Relaxed structures from a DFT study of the aqueous equilibrium [Ag(H2O)4]⁺ + CN⁻ ⇌ [Ag(CN)(H2O)] + 3 H2O; ligand, in any protonation state: cyanide

They can include metastable forms and fragments. Learned potentials proposed many of the starting structures.

A dissolved species (1 Ag, 1 C, 2 H, 1 N and 1 O atoms, singlet), relaxed in B3LYP-D4 in a continuum of water:
6
pbc="F F F"
Ag 0.275 0.21 -0.127
C 1.458 1.821 -0.495
N 2.135 2.75 -0.708
O -0.964 -1.547 0.227
H -1.019 -1.799 1.165
H -1.886 -1.434 -0.061

A dissolved species (1 Ag, 1 C, 4 H, 1 N and 2 O atoms, singlet), relaxed in B3LYP-D4 in a continuum of water:
9
pbc="F F F"
Ag 0.093 0.903 0.147
C -0.072 1.981 1.877
N -0.169 2.583 2.875
O -0.775 -1.606 0.156
O 0.437 0.215 -1.95
H 0.513 -0.752 -2.003
H -1.282 -1.722 0.975
H 1.246 0.561 -2.36
H 0.01 -2.162 0.282

A dissolved species with 12 outer waters (1 Ag, 1 C, 28 H, 1 N and 14 O atoms, singlet), relaxed in B3LYP-D4 in a continuum of water:
45
pbc="F F F"
Ag -0.518 2.453 0.102
C -1.158 2.127 2.005
N -1.439 1.801 3.093
O -2.098 -0.643 -0.09
O 0.336 2.73 -1.848
H -0.097 2.131 -2.524
H -2.29 -0.878 0.841
H 1.281 2.41 -1.8
H -1.12 -0.535 -0.101
O 0.691 -0.727 -0.008
H 0.635 -1.338 0.769
H 1.274 0.003 0.292
O 0.383 0.948 5.131
H -0.052 0.321 5.73
H -0.326 1.244 4.517
O 2.483 1.111 1.158
H 2.434 0.619 2.015
H 2.165 2.002 1.37
O -2.141 -1.086 2.71
H -2.025 -0.161 3.002
H -2.81 -1.466 3.3
O -0.618 1.033 -3.658
H -0.227 0.192 -3.323
H -1.585 0.846 -3.694
O 2.834 1.747 -1.65
H 2.851 1.369 -0.75
H 2.847 0.976 -2.267
O 0.426 -2.18 2.297
H -0.468 -1.853 2.538
H 1.049 -1.608 2.799
O -3.268 0.174 -3.763
H -3.063 -0.666 -3.285
H -3.89 0.643 -3.186
O -2.373 -2.034 -2.371
H -2.367 -1.648 -1.455
H -2.82 -2.891 -2.304
O 0.351 -1.381 -2.623
H -0.54 -1.789 -2.655
H 0.503 -1.185 -1.666
O 2.749 -0.297 -3.51
H 3.456 -0.954 -3.425
H 1.921 -0.789 -3.319
O 2.145 -0.324 3.484
H 1.55 0.143 4.127
H 2.925 -0.591 3.993

A dissolved species with 12 outer waters (1 Ag, 1 C, 26 H, 1 N and 13 O atoms, singlet), relaxed in B3LYP-D4 in a continuum of water:
42
pbc="F F F"
Ag 1.143 0.509 2.829
C 3.141 0.685 2.5
N 4.28 0.786 2.26
O -0.955 0.35 3.253
H -1.433 1.055 2.736
H -1.3 -0.512 2.869
O -0.684 1.166 -0.436
H -0.501 0.199 -0.307
H 0.205 1.602 -0.462
O -1.822 -1.862 2.065
H -1.19 -1.817 1.305
H -2.68 -1.571 1.672
O 3.534 0.389 -1.336
H 3.641 0.297 -2.295
H 4.441 0.569 -0.974
O -0.195 -1.488 -0.095
H 0.782 -1.645 -0.072
H -0.561 -2.004 -0.853
O 1.791 2.337 -0.446
H 2.43 1.659 -0.776
H 2.026 2.458 0.487
O -3.633 -1.042 -1.829
H -4.424 -1.179 -2.372
H -3.262 -0.161 -2.111
O -4.159 -0.962 0.881
H -4.279 -0.029 1.115
H -3.997 -0.96 -0.093
O -2.1 2.169 1.639
H -1.626 1.821 0.837
H -3.039 1.991 1.48
O -2.493 1.333 -2.432
H -2.052 1.327 -3.294
H -1.76 1.326 -1.761
O 2.518 -1.782 0.036
H 2.899 -1.022 -0.468
H 2.761 -1.606 0.958
O -1.546 -2.813 -2.086
H -1.177 -2.734 -2.978
H -2.332 -2.214 -2.077
O 5.889 0.818 -0.04
H 6.271 1.7 -0.17
H 5.448 0.857 0.842

A dissolved species with 12 outer waters (1 Ag, 1 C, 30 H, 1 N and 15 O atoms, singlet), relaxed in B3LYP-D4 in a continuum of water:
48
pbc="F F F"
Ag -1.831 1.246 -1.651
C -0.174 2.373 -1.995
N 0.854 2.913 -2.127
O -2.013 0.762 2.084
O -0.279 -0.987 0.796
O -3.484 -0.09 -1.347
H -1.688 1.687 1.996
H -1.359 0.206 1.6
H 0.191 -1.548 1.455
H 0.389 -0.764 0.105
H -3.951 0.136 -0.492
H -3.073 -0.977 -1.144
O 3.753 3.932 0.89
H 4.477 3.545 1.405
H 2.977 3.35 1.062
O 3.729 2.962 -1.742
H 3.82 3.398 -0.864
H 2.77 3.016 -1.94
O -1.006 3.34 1.801
H -0.095 3.061 1.549
H -0.904 3.792 2.652
O 1.472 -0.469 -1.271
H 2.413 -0.202 -1.091
H 1.089 0.298 -1.726
O -4.506 0.258 1.1
H -3.626 0.486 1.498
H -4.59 -0.711 1.253
O 4.021 0.368 -0.905
H 3.957 1.309 -1.217
H 4.263 0.433 0.031
O 1.161 -2.648 -2.913
H 1.315 -1.872 -2.319
H 1.979 -3.165 -2.871
O -2.296 -2.325 -0.472
H -1.538 -1.893 -0.001
H -1.889 -2.976 -1.097
O 1.449 2.365 0.952
H 1.295 2.353 -0.01
H 1.518 1.429 1.199
O -1.1 -4.032 -2.24
H -0.831 -4.863 -1.819
H -0.251 -3.574 -2.47
O 0.93 -2.617 2.677
H 1.303 -2.127 3.427
H 1.68 -3.116 2.318
O -4.463 -2.542 1.2
H -3.657 -2.584 0.631
H -4.198 -2.936 2.045
